Relaxed structures from a DFT study of interstitial O near the interface of HfO2/SiO2 on Si(001)

They can include metastable forms and reference structures, such as a clean host or a free molecule. Learned potentials proposed many of the starting structures, and made any amorphous part.

A periodic cell (H4Hf33O131Si122, charge +1, net moment 1 μB), relaxed in HSE06:
290
Lattice="10.8885 0 0 0 10.8885 0 1.0762 -0.3654 37.9438" pbc="T T T"
O 2.868 2.708 0.185
O 8.337 8.095 0.241
Si 4.044 3.832 0.276
Si 9.476 9.248 0.251
Si 1.605 1.71 0.409
Si 2.022 7.032 0.351
Si 4.127 9.373 0.408
Si 7.215 6.953 0.487
Si 7.524 1.778 0.554
Si 9.194 3.552 0.603
Si 0.261 8.124 1.54
Si 2.845 0.032 1.612
Si 8.496 -0.002 1.71
Si 5.689 2.756 1.652
Si 3.038 5.442 1.715
Si 5.648 8.175 1.743
Si 8.324 5.359 1.793
Si 0.111 2.74 1.856
Si 4.288 1.355 2.962
Si 9.803 6.769 2.977
Si 1.546 9.509 2.982
Si 7.053 9.548 3.033
Si 1.577 4.133 3.053
Si 6.942 4.077 3.144
Si 4.354 6.781 3.113
Si 9.796 1.268 3.184
Si 5.646 0.003 4.375
Si 2.945 2.713 4.368
Si 8.363 2.682 4.433
Si 0.226 5.463 4.431
Si 8.421 8.137 4.359
Si 2.924 8.167 4.379
Si 5.656 5.435 4.519
Si 0.272 10.807 4.484
Si 4.301 9.518 5.743
Si 1.623 1.342 5.766
Si 6.997 1.336 5.765
Si 4.266 4.055 5.786
Si 9.75 4.062 5.758
Si 1.581 6.819 5.765
Si 7.074 6.797 5.776
Si 9.753 9.466 5.777
Si 2.966 -0.01 7.147
Si 8.379 -0.035 7.096
Si 0.234 2.697 7.114
Si 5.652 2.703 7.127
Si 2.924 5.445 7.121
Si 5.674 8.146 7.108
Si 8.408 5.419 7.151
Si 0.218 8.129 7.157
Si 9.739 1.328 8.447
Si 4.328 1.352 8.503
Si 1.577 4.086 8.467
Si 7.016 4.053 8.478
Si 4.306 6.782 8.472
Si 9.757 6.774 8.524
Si 1.586 9.5 8.482
Si 7.045 9.49 8.456
Si 11.072 -0.052 9.816
Si 5.705 -0.045 9.81
Si 8.373 2.67 9.823
Si 2.968 2.763 9.822
Si 5.661 5.419 9.842
Si 2.961 8.151 9.848
Si 11.119 5.408 9.87
Si 8.375 8.143 9.865
Si 1.576 1.356 11.049
Si 7.065 1.257 11.194
Si 9.703 4.05 11.17
Si 1.603 6.785 11.207
Si 6.986 6.794 11.205
Si 4.366 9.509 11.177
Si 9.725 9.495 11.247
Si 4.338 4.078 11.251
Si 2.982 0.072 12.387
Si 11.082 2.629 12.424
Si 5.708 2.604 12.52
Si 8.354 5.436 12.539
Si 2.991 5.497 12.609
Si 11.116 8.131 12.574
Si 5.685 8.167 12.625
Si 8.355 -0.081 12.676
Si 1.542 4.03 13.691
Si 1.663 9.599 13.712
Si 7.118 3.9 13.848
Si 4.303 1.308 13.899
Si 9.829 1.266 13.909
Si 9.719 6.783 13.924
Si 4.196 6.993 14.044
Si 7.007 9.465 14.132
O 6.009 4.521 14.888
Si 0.599 0.173 15.148
Si 2.657 2.532 15.062
Si 10.936 5.15 15.058
Si 8.772 2.887 15.169
Si 3.252 8.826 15.21
Si 5.105 10.406 15.217
Si 5.639 5.96 15.517
Si 8.221 7.831 15.457
O 1.616 1.377 15.558
O 9.855 4.036 15.634
O 7.024 6.769 15.738
H 0.834 5.778 16.139
O 3.038 3.357 16.405
O 8.105 2.225 16.499
O 11.219 10.266 16.549
H 5.399 -0.048 16.61
O 2.494 8.685 16.68
O 8.897 8.103 16.927
O 4.965 5.746 16.962
Si 1.285 9.382 17.541
O 6.42 3.696 17.803
Si 7.774 2.811 17.979
Si 2.553 3.394 17.957
O 10.031 5.942 17.953
O 1.028 3.988 18.062
Si 5.244 4.743 18.196
Si 9.778 7.524 18.181
O 11.213 8.265 18.195
O 2.631 1.901 18.535
O 9.159 3.537 18.451
Si 10.462 4.521 18.628
O 3.78 4.206 18.663
O 1.95 10.274 18.707
O 7.333 1.634 18.974
O 5.905 5.582 19.394
Si 2.044 0.784 19.529
O 9.001 7.764 19.607
O 11.434 1.294 19.896
O 6.628 10.151 19.965
Si 7.474 0.638 20.235
O 10.672 4.765 20.195
O 9.077 0.364 20.381
O 2.918 0.637 20.869
Si 6.365 5.211 20.894
Si 10.347 1.081 21.047
O 7.808 4.562 21.142
Si 9.19 8.023 21.206
Hf 5.989 8.855 21.295
O 5.269 4.173 21.51
O 7.041 1.269 21.645
O 6.363 6.7 21.556
O 10.366 8.976 21.557
O 3.254 5.801 21.682
Hf 9.708 4.511 21.84
O 10.02 2.465 21.897
O 4.151 8.274 21.891
O 7.849 8.612 22.015
O 9.304 6.622 22.071
O 1.555 7.745 22.145
O 2.824 3.196 22.199
Si 3.866 4.409 22.233
O 10.962 0.306 22.332
Si 3.014 7.232 22.377
O 5.407 10.302 22.58
Hf 3.12 1.079 22.79
Hf 0.68 9.27 23.111
O 11.269 4.856 23.156
Hf 7.571 6.687 23.346
O 2.569 10.004 23.275
Hf 6.563 0.897 23.534
O 4.872 1.981 23.588
O 1.553 1.848 23.715
O 6.462 5.06 23.843
O 3.815 4.646 23.881
Hf 10.41 1.575 23.953
O 8.386 2.03 24.006
O 8.845 4.915 23.957
O 3.34 7.256 24.049
O 5.874 7.657 24.075
Hf 4.432 9.235 24.128
Hf 1.819 3.862 24.188
O 11.455 7.868 24.65
Hf 10.415 6.076 24.741
O 10.625 10.645 24.736
O 8.725 7.491 24.798
O 6.204 10.2 24.897
Hf 7.487 3.653 25.026
Hf 5.032 5.964 25.005
O 3.693 0.369 25.065
O 10.985 3.101 25.263
O 6.561 1.72 25.537
O 1.361 5.522 25.468
Hf 4.524 2.23 25.716
O 2.693 3.034 25.898
O 5.571 4.048 25.944
Hf 2.143 7.355 26.009
O 3.696 8.813 26.027
O 6.691 6.3 26.344
O 3.741 6.068 26.518
O 8.595 9.801 26.53
O 9.773 6.029 26.616
Hf 6.811 -0.215 26.759
Hf 8.288 7.616 26.795
Hf 10.515 10.46 26.787
O 1.442 0.804 26.863
O 7.973 3.784 26.923
O 1.266 9.15 26.874
Hf 3.007 10.505 26.91
O 9.916 1.487 27.046
Hf 0.92 2.741 27.161
O 4.679 0.927 27.351
O 6.495 8.85 27.567
Hf 6.497 4.946 27.909
O 9.96 7.962 28.032
O 1.923 6.929 28.07
O 7.247 1.165 28.189
O 10.372 3.939 28.212
O 2.227 3.813 28.323
Hf 8.858 2.524 28.383
O 4.894 3.702 28.477
Hf 3.36 5.5 28.492
O 8.013 6.197 28.561
Hf 9.944 5.884 28.748
O 5.201 6.422 28.854
O 2.761 9.739 28.871
O 10.613 10.355 28.871
Hf 11.709 8.537 28.973
Hf 5.582 1.904 29.203
O 0.911 1.894 29.368
O 7.284 3.487 29.419
Hf 5.76 8.359 29.393
O 5.388 10.502 29.651
O 3.719 1.527 29.908
O 11.054 6.961 30.119
Hf 2.349 2.995 30.201
O 9.253 1.889 30.274
O 2.883 5.131 30.381
O 7.369 8.236 30.382
Hf 3.592 10.384 30.521
Hf 10.883 0.508 30.581
O 9.534 4.657 30.777
O 4.406 8.503 30.905
O 0.904 9.379 30.883
O 5.852 2.497 31.253
Hf 7.921 3.254 31.399
O 1.936 0.864 31.613
O 1.064 3.704 31.673
Si 7.709 8.429 31.945
Si 10.583 4.508 31.982
O 3.513 3.409 32.062
O 7.07 4.933 32.101
Hf 11.156 7.878 32.126
O 9.168 7.871 32.207
O 9.877 0.109 32.279
O 2.397 7.231 32.266
O 7.458 9.973 32.327
Si 4.823 2.609 32.512
Hf 2.515 5.206 32.451
O 11.24 5.829 32.622
O 7.821 1.729 32.656
O 3.209 9.856 32.709
O 6.51 7.606 32.768
Si 8.411 0.263 32.925
O 4.238 1.14 32.901
Si 2.734 0.486 32.996
O 4.733 5.971 32.957
Hf 4.057 7.973 32.955
O 9.792 3.599 33.105
Si 6.38 5.958 33.1
O 5.425 3.312 33.857
O 11.192 8.711 33.937
O 1.916 0.788 34.321
O 2.438 5.214 34.42
O 7.188 5.853 34.519
O 8.272 0.07 34.551
Si 9.996 3.439 34.752
O 3.423 7.635 34.827
O 11.517 2.888 35.119
O 8.813 2.502 35.292
O 9.631 4.904 35.319
O 9.268 7.456 35.271
O 3.491 2.522 35.366
Si 5.114 2.783 35.373
Si 2.453 6.467 35.428
Si 10.763 8.129 35.36
O 6.211 1.572 35.53
Si 1.958 1.95 35.453
Si 8.485 6.057 35.477
Si 7.822 1.242 35.556
O 11.84 6.993 35.756
O 5.437 3.78 36.631
O 10.802 9.21 36.614
O 1.873 1.248 36.918
O 2.883 5.888 36.896
O 7.861 5.995 36.981
O 8.149 0.772 37.064
H 5.851 9.574 37.142
H 10.766 3.619 37.228
O 4.117 7.874 37.906

A periodic cell (H8Hf66O261Si244), relaxed in HSE06:
579
Lattice="10.8885 10.8885 0 -10.8885 10.8885 0 1.0762 -0.3654 37.9438" pbc="T T T"
O -2.557 8.096 0.21
O -8.024 13.599 0.154
O 2.865 13.599 0.153
O -2.556 18.984 0.209
Si -1.417 9.251 0.264
Si -6.848 14.724 0.289
Si 4.04 14.724 0.287
Si -1.416 20.139 0.263
Si 1.605 1.714 0.418
Si 2.015 7.039 0.37
Si -6.773 9.374 0.424
Si 4.117 9.374 0.423
Si 1.605 12.602 0.418
Si 2.014 17.927 0.369
Si -3.677 6.959 0.496
Si -3.677 17.848 0.496
Si -1.702 3.556 0.615
Si -3.375 12.67 0.578
Si 7.515 12.667 0.573
Si -1.702 14.446 0.618
Si 0.254 8.132 1.542
Si 0.253 19.02 1.542
Si -8.051 10.927 1.617
Si 2.839 10.926 1.616
Si 3.033 5.446 1.714
Si -5.245 8.178 1.745
Si 5.644 8.178 1.745
Si -2.398 10.888 1.713
Si 8.49 10.888 1.711
Si -5.209 13.654 1.66
Si 5.681 13.65 1.653
Si 3.033 16.334 1.712
Si -2.57 5.368 1.795
Si -2.571 16.259 1.798
Si 0.11 2.746 1.853
Si 0.111 13.635 1.853
Si -1.091 6.776 2.987
Si -9.352 9.517 2.991
Si 1.539 9.517 2.99
Si -3.846 9.554 3.042
Si 7.043 9.555 3.043
Si 4.282 12.25 2.971
Si -6.61 12.25 2.974
Si -1.092 17.667 2.989
Si -3.955 4.087 3.147
Si 1.568 4.142 3.062
Si -6.54 6.784 3.119
Si 4.35 6.784 3.12
Si 1.569 15.031 3.062
Si -1.097 1.274 3.185
Si -1.095 12.164 3.186
Si -3.956 14.981 3.154
Si -2.532 2.69 4.425
Si 0.221 5.471 4.432
Si -2.474 8.144 4.358
Si -7.971 8.174 4.375
Si 2.921 8.174 4.377
Si -5.252 10.898 4.375
Si 5.639 10.9 4.376
Si -7.953 13.611 4.369
Si -2.531 13.58 4.427
Si 2.94 13.611 4.366
Si 0.221 16.361 4.431
Si -2.474 19.036 4.362
Si -5.238 5.443 4.52
Si -10.625 10.817 4.486
Si 0.267 10.818 4.485
Si -5.238 16.34 4.529
Si -6.597 9.525 5.747
Si 4.295 9.527 5.749
Si -1.148 4.071 5.759
Si 4.259 4.064 5.791
Si -3.821 6.806 5.781
Si 1.577 6.828 5.768
Si -1.141 9.476 5.779
Si -9.276 12.241 5.774
Si -3.899 12.234 5.766
Si 1.62 12.241 5.771
Si 6.99 12.236 5.769
Si -1.147 14.963 5.76
Si 4.26 14.952 5.791
Si -3.822 17.708 5.792
Si 1.573 17.719 5.77
Si -1.145 20.368 5.786
Si 0.221 2.708 7.118
Si -2.486 5.428 7.149
Si 2.918 5.455 7.122
Si -5.223 8.155 7.105
Si 5.671 8.176 7.124
Si -7.932 10.888 7.146
Si -2.516 10.863 7.091
Si 2.963 10.89 7.147
Si 8.371 10.871 7.101
Si -5.245 13.599 7.125
Si 0.227 13.598 7.11
Si 5.646 13.602 7.127
Si 2.916 16.344 7.119
Si 0.217 8.14 7.152
Si -2.488 16.32 7.151
Si 0.211 19.029 7.157
Si -1.156 12.227 8.444
Si -1.164 1.344 8.463
Si -3.88 4.065 8.484
Si 1.57 4.094 8.472
Si -6.591 6.792 8.475
Si -1.131 6.783 8.52
Si 4.304 6.794 8.473
Si -9.313 9.513 8.486
Si -3.85 9.499 8.455
Si 1.583 9.511 8.482
Si 7.035 9.534 8.487
Si -6.568 12.247 8.506
Si 4.323 12.254 8.51
Si -3.882 14.952 8.478
Si 1.567 14.988 8.47
Si -1.143 17.679 8.528
Si 2.961 2.768 9.822
Si -5.234 5.43 9.842
Si 5.655 5.429 9.841
Si -7.939 8.159 9.845
Si 2.965 8.166 9.844
Si -5.192 10.846 9.808
Si 0.179 10.849 9.807
Si 11.064 10.852 9.819
Si -2.526 13.567 9.816
Si 8.36 13.582 9.842
Si 2.959 13.661 9.818
Si 0.226 5.423 9.87
Si -2.513 8.151 9.854
Si 8.368 8.166 9.868
Si 5.705 10.902 9.856
Si 0.214 16.308 9.87
Si 1.566 12.256 11.048
Si 1.572 1.363 11.06
Si -1.188 4.07 11.181
Si -3.894 6.798 11.198
Si 1.61 6.796 11.202
Si 6.98 6.81 11.203
Si -6.531 9.51 11.178
Si -1.165 9.506 11.237
Si 4.363 9.527 11.182
Si -3.83 12.151 11.189
Si -1.202 14.945 11.171
Si 1.58 17.691 11.207
Si 4.334 4.083 11.252
Si 9.711 9.523 11.256
Si 7.038 12.236 11.275
Si 4.32 14.983 11.251
Si 0.193 2.646 12.421
Si -7.913 10.955 12.389
Si 2.975 10.973 12.38
Si 0.175 13.52 12.414
Si -5.182 13.497 12.522
Si -2.549 16.34 12.537
Si -2.539 5.45 12.551
Si 2.989 5.504 12.606
Si 0.238 8.149 12.556
Si -5.205 8.158 12.612
Si 5.686 8.184 12.625
Si 5.684 13.613 12.636
Si 2.968 16.391 12.589
Si 0.214 19.041 12.576
Si -2.544 10.809 12.666
Si 8.346 10.846 12.689
Si 1.548 4.036 13.699
Si -9.218 9.588 13.729
Si 1.663 9.61 13.711
Si 1.527 14.918 13.681
Si -3.776 14.798 13.848
Si -1.149 6.803 13.907
Si -6.585 12.188 13.898
Si -1.076 12.153 13.9
Si 4.28 12.21 13.908
Si 9.806 12.209 13.918
Si -1.177 17.682 13.924
Si -6.636 6.908 14.034
Si 4.202 6.998 14.038
Si 7.021 15.004 14
Si -3.88 9.456 14.124
Si 7.008 9.484 14.138
O -4.878 15.405 14.912
Si 2.614 13.404 15.049
Si 0.037 16.042 15.045
Si 0.592 0.192 15.148
Si 2.666 2.529 15.055
Si 0.053 5.171 15.05
Si 0.573 11.054 15.138
Si -2.158 2.964 15.168
Si -7.605 8.768 15.206
Si 3.258 8.831 15.198
Si -5.781 10.387 15.205
Si 5.101 10.42 15.213
Si -2.119 13.781 15.155
Si -5.029 5.754 15.293
Si -2.642 7.829 15.44
Si 5.641 5.966 15.514
Si 8.218 7.84 15.457
O 1.613 1.39 15.573
O -1.043 4.078 15.648
O 1.568 12.268 15.579
O -1.038 14.928 15.642
O -3.82 6.75 15.746
O 7.025 6.773 15.753
H 0.833 5.8 16.137
H 0.824 16.665 16.131
O 3.068 3.344 16.406
O 3.019 14.223 16.391
O 0.31 10.248 16.543
O -2.777 13.116 16.496
O 8.16 13.092 16.497
H -5.495 10.816 16.604
H 5.383 10.849 16.612
O 0.344 21.16 16.554
O 2.497 8.689 16.674
O 5.128 16.273 16.7
O 2.505 19.549 16.679
O -1.972 8.092 16.924
O -1.995 18.994 16.94
O 4.971 5.753 16.969
Si 1.283 9.378 17.524
Si 1.3 20.262 17.526
O -4.453 14.589 17.814
Si 2.578 3.383 17.949
Si 2.561 14.287 17.94
O 6.453 14.419 17.91
O -0.848 5.924 17.977
Si 7.851 13.608 17.997
Si -3.102 13.7 17.971
O -0.854 16.835 17.971
O 1.057 3.982 18.064
O 1.04 14.885 18.071
Si 5.302 15.531 18.113
Si 5.255 4.745 18.192
Si -1.096 7.512 18.172
O 0.34 8.253 18.201
Si -1.105 18.42 18.182
O 0.331 19.158 18.199
O -1.68 3.492 18.476
O -8.241 12.782 18.541
O -1.717 14.421 18.458
Si -0.396 4.503 18.631
O 2.648 12.807 18.557
O 3.805 15.112 18.608
Si -0.418 15.41 18.626
O 3.798 4.196 18.669
O -8.914 10.257 18.702
O 1.941 10.283 18.691
O 7.472 12.384 18.954
O -3.541 12.525 18.975
O -4.958 5.573 19.281
O 5.909 5.58 19.404
Si -8.83 11.656 19.518
Si 2.047 11.672 19.518
O -1.875 7.759 19.601
O -1.868 18.658 19.623
O 0.552 1.268 19.885
O 0.552 12.187 19.898
O 6.657 10.086 19.98
O -4.252 10.151 19.962
O -0.185 4.742 20.203
Si -3.405 11.527 20.23
O -0.21 15.644 20.199
Si 7.525 11.445 20.252
O -1.804 11.244 20.385
O 9.117 11.155 20.461
Si -4.519 5.213 20.799
O -7.965 11.514 20.868
O 2.917 11.505 20.861
Si -4.521 16.08 20.897
Si -0.533 11.963 21.045
Si -0.505 1.045 21.058
O -3.077 4.564 21.089
O -3.078 15.431 21.149
Si -1.692 8.006 21.197
Si -1.696 18.899 21.223
Hf -4.893 8.844 21.276
Hf 5.989 8.813 21.31
O 5.268 15.077 21.439
O -4.526 6.691 21.488
O -5.62 15.045 21.514
O 6.364 6.675 21.571
O -0.528 8.966 21.572
O 7.057 12.117 21.634
O -3.84 12.152 21.645
O -0.532 19.853 21.613
O 3.25 5.785 21.689
O 3.248 16.682 21.669
Hf -1.183 4.485 21.82
Hf -1.174 15.389 21.835
O -0.861 2.432 21.895
O -6.73 8.264 21.886
O 4.143 8.256 21.892
O -0.864 13.342 21.903
O -3.04 8.587 22.006
O 7.848 8.584 22.041
O -1.576 6.601 22.057
O -1.582 17.492 22.078
O 1.562 18.628 22.147
O 2.821 3.183 22.201
Si 3.866 4.394 22.234
O 1.548 7.727 22.156
O 2.844 14.07 22.177
Si 3.879 15.291 22.199
O 0.153 0.301 22.34
O 0.084 11.186 22.329
Si 3.008 7.216 22.383
Si 3.021 18.112 22.371
O -5.466 10.285 22.576
O 5.404 10.282 22.581
Hf -7.77 11.955 22.786
Hf 3.129 11.954 22.773
Hf 0.68 9.264 23.116
Hf 0.696 20.147 23.131
O 0.375 4.83 23.151
O 0.387 15.731 23.156
Hf -3.322 6.659 23.308
O -8.296 9.987 23.284
O 2.572 9.993 23.275
Hf -3.31 17.558 23.357
Hf -4.322 11.773 23.529
Hf 6.571 11.762 23.526
O -6.016 12.852 23.583
O 4.883 12.851 23.576
O 1.569 1.841 23.74
O 1.566 12.73 23.703
O -4.427 5.038 23.824
O -4.423 15.931 23.85
O 3.819 4.63 23.883
O -2.046 4.893 23.937
Hf -0.468 12.457 23.95
O 3.831 15.522 23.852
Hf -0.464 1.565 23.954
O -5.009 7.634 24.048
O -2.494 12.903 24.011
O 8.395 12.901 24
O -2.037 15.789 23.968
O 3.349 18.129 24.044
O 3.338 7.243 24.054
O 5.873 7.643 24.076
Hf -6.443 9.219 24.122
Hf 4.43 9.224 24.134
Hf 1.821 3.854 24.193
Hf 1.836 14.741 24.176
Hf -0.479 6.065 24.723
O 0.559 7.86 24.654
O -0.254 10.638 24.734
O 10.627 10.634 24.738
Hf -0.464 16.947 24.747
O 0.577 18.739 24.661
O -2.177 7.464 24.773
O -2.154 18.366 24.806
O -4.678 10.185 24.896
O 6.212 10.184 24.896
Hf 5.034 5.95 25.009
Hf -3.397 14.527 25.029
Hf 7.491 14.525 25.015
Hf 5.038 16.834 24.991
O -7.188 11.249 25.073
O 3.703 11.24 25.065
O 0.099 3.087 25.268
O 0.111 13.979 25.258
O 1.357 5.515 25.46
O -4.327 12.597 25.532
O 6.569 12.592 25.529
O 1.375 16.394 25.465
Hf -6.364 13.106 25.715
Hf 4.532 13.1 25.708
O 2.698 3.03 25.906
O 2.706 13.912 25.887
O 5.576 14.92 25.929
Hf 2.14 7.343 26.012
O -7.182 8.8 26.023
O 3.697 8.8 26.032
O -5.313 14.925 25.95
Hf 2.157 18.229 26.012
O -4.199 6.29 26.333
O 6.695 6.292 26.345
O 3.739 6.056 26.517
O -2.288 9.79 26.518
O 8.602 9.79 26.533
O 3.753 16.939 26.511
O -1.117 6.022 26.6
O -1.103 16.906 26.622
Hf -2.597 7.602 26.777
Hf 8.296 7.605 26.801
Hf 10.523 10.448 26.793
Hf -0.37 10.451 26.787
Hf -4.071 10.666 26.757
Hf 6.819 10.665 26.757
O 1.449 0.792 26.862
O -2.912 3.775 26.912
O 1.27 9.144 26.874
Hf -7.874 10.492 26.912
Hf 3.011 10.494 26.916
O 1.449 11.684 26.86
O -2.909 14.665 26.923
O 1.276 20.028 26.875
O -0.967 12.368 27.043
O -0.966 1.475 27.051
Hf 0.927 2.729 27.169
Hf 0.929 13.621 27.159
O 4.685 11.806 27.347
O -6.204 11.809 27.352
O -4.389 8.846 27.564
O 6.499 8.845 27.567
Hf -4.385 4.939 27.899
Hf -4.386 15.826 27.912
O -0.924 7.954 28.018
O -0.921 18.842 28.034
O 1.927 6.922 28.069
O 1.941 17.811 28.069
O -0.513 3.935 28.204
O -3.634 12.047 28.186
O 7.251 12.049 28.185
O -0.508 14.819 28.21
O 2.23 3.809 28.326
O 2.236 14.69 28.318
Hf -2.022 13.404 28.386
Hf 8.863 13.407 28.382
Hf 3.366 5.493 28.498
O -2.871 6.194 28.548
O -5.989 14.589 28.484
O 4.903 14.587 28.468
Hf 3.373 16.375 28.493
O -2.869 17.079 28.561
Hf -0.94 5.88 28.742
O -5.678 6.416 28.85
Hf -0.937 16.762 28.757
O 5.208 6.419 28.852
O -8.118 9.734 28.875
O 2.764 9.736 28.876
O -0.276 10.348 28.869
O 10.622 10.345 28.872
Hf 0.82 8.531 28.976
Hf 0.831 19.415 28.979
Hf -5.3 12.786 29.208
Hf 5.587 12.788 29.205
O 0.918 1.888 29.362
Hf -5.124 8.353 29.394
Hf 5.761 8.355 29.396
O 0.914 12.774 29.363
O -3.596 14.37 29.418
O 7.29 14.373 29.413
O -5.49 10.504 29.653
O 5.395 10.504 29.652
O -7.165 12.413 29.904
O 3.722 12.414 29.899
O 0.164 6.955 30.111
O 0.179 17.838 30.115
Hf 2.354 2.991 30.206
Hf 2.349 13.877 30.203
O -1.628 12.773 30.273
O 9.262 12.773 30.268
O 2.888 5.126 30.382
O -3.516 8.231 30.381
O 7.371 8.233 30.379
O 2.889 16.008 30.376
Hf -7.286 10.383 30.527
Hf 3.6 10.385 30.527
Hf -0.002 11.389 30.584
Hf 10.889 11.39 30.584
O -1.349 4.656 30.767
O -1.349 15.545 30.77
O -6.475 8.501 30.901
O 4.409 8.503 30.902
O 0.898 9.373 30.883
O 0.904 20.26 30.885
O 5.852 13.39 31.247
O -5.036 13.389 31.251
Hf -2.964 14.14 31.406
Hf 7.925 14.142 31.401
O 1.939 0.859 31.608
O 1.938 11.748 31.607
O 1.064 3.698 31.67
O 1.064 14.587 31.67
Si -3.176 8.421 31.946
Si 7.714 8.421 31.944
Si -0.305 4.504 31.977
Si -0.304 15.393 31.981
O 3.513 3.404 32.062
O -3.817 4.931 32.095
Hf 0.271 7.875 32.14
O 3.512 14.29 32.061
O -3.818 15.82 32.097
Hf 0.274 18.763 32.141
O -1.717 7.859 32.199
O -1.714 18.748 32.193
O 2.4 7.226 32.262
O -3.423 9.964 32.329
O 7.467 9.965 32.325
O -1.01 10.995 32.279
O 9.88 10.997 32.276
O 2.403 18.113 32.26
Hf 2.517 5.201 32.462
Si -6.063 13.494 32.517
Si 4.826 13.493 32.514
Hf 2.519 16.088 32.46
O 0.355 5.824 32.616
O -3.07 12.608 32.642
O 7.819 12.608 32.636
O 0.356 16.713 32.62
O -7.68 9.85 32.702
O 3.204 9.851 32.702
O -4.378 7.6 32.765
O 6.514 7.601 32.763
Si -2.476 11.147 32.932
Si 8.413 11.148 32.928
O -6.647 12.018 32.881
O 4.242 12.016 32.877
O 4.735 5.968 32.954
Hf -6.829 7.966 32.963
Hf 4.056 7.968 32.965
Si -8.153 11.371 32.996
Si 2.734 11.372 32.995
O 4.735 16.853 32.952
O -1.103 3.599 33.094
Si -4.506 5.951 33.103
Si 6.383 5.953 33.104
O -1.104 14.487 33.096
O 0.294 8.715 33.936
O -5.462 14.197 33.858
O 5.427 14.195 33.855
O 0.295 19.604 33.936
O 1.916 0.786 34.316
O 1.915 11.676 34.315
O 2.444 5.219 34.422
O 2.446 16.106 34.419
O -3.699 5.848 34.516
O 8.269 10.963 34.549
O -3.699 16.738 34.517
O -2.62 10.962 34.554
Si -0.896 3.438 34.751
O 3.419 7.634 34.821
Si -0.896 14.327 34.754
O 3.421 18.52 34.819
O 0.627 2.883 35.102
O 0.627 13.773 35.104
O 3.488 2.523 35.344
O -1.258 4.907 35.306
O -1.626 7.457 35.255
O -2.086 13.392 35.274
O 3.488 13.41 35.342
O 8.802 13.392 35.271
O -1.259 15.795 35.307
O -1.625 18.346 35.255
Si 2.449 6.468 35.441
Si -0.134 8.135 35.368
Si -5.777 13.673 35.383
Si 5.112 13.672 35.381
Si 2.451 17.355 35.439
Si -0.132 19.023 35.368
Si 1.958 1.946 35.457
Si -2.405 6.058 35.485
O -4.682 12.457 35.521
O 6.207 12.456 35.52
Si 1.958 12.835 35.457
Si -2.405 16.947 35.486
Si -3.071 12.132 35.569
Si 7.819 12.131 35.566
O 0.943 6.989 35.732
O 0.945 17.876 35.73
O -0.085 9.21 36.614
O -5.452 14.671 36.631
O 5.436 14.671 36.629
O -0.083 20.098 36.614
O 1.875 1.244 36.913
O 2.873 5.898 36.904
O 1.875 12.132 36.913
O 2.874 16.786 36.902
O -3.03 5.995 36.981
O -3.03 16.884 36.982
O -2.739 11.674 37.071
O 8.153 11.67 37.066
H -0.146 3.614 37.229
H -5.05 9.58 37.157
H 5.841 9.579 37.157
H -0.15 14.505 37.231
O -6.782 7.879 37.897
O 4.109 7.878 37.897
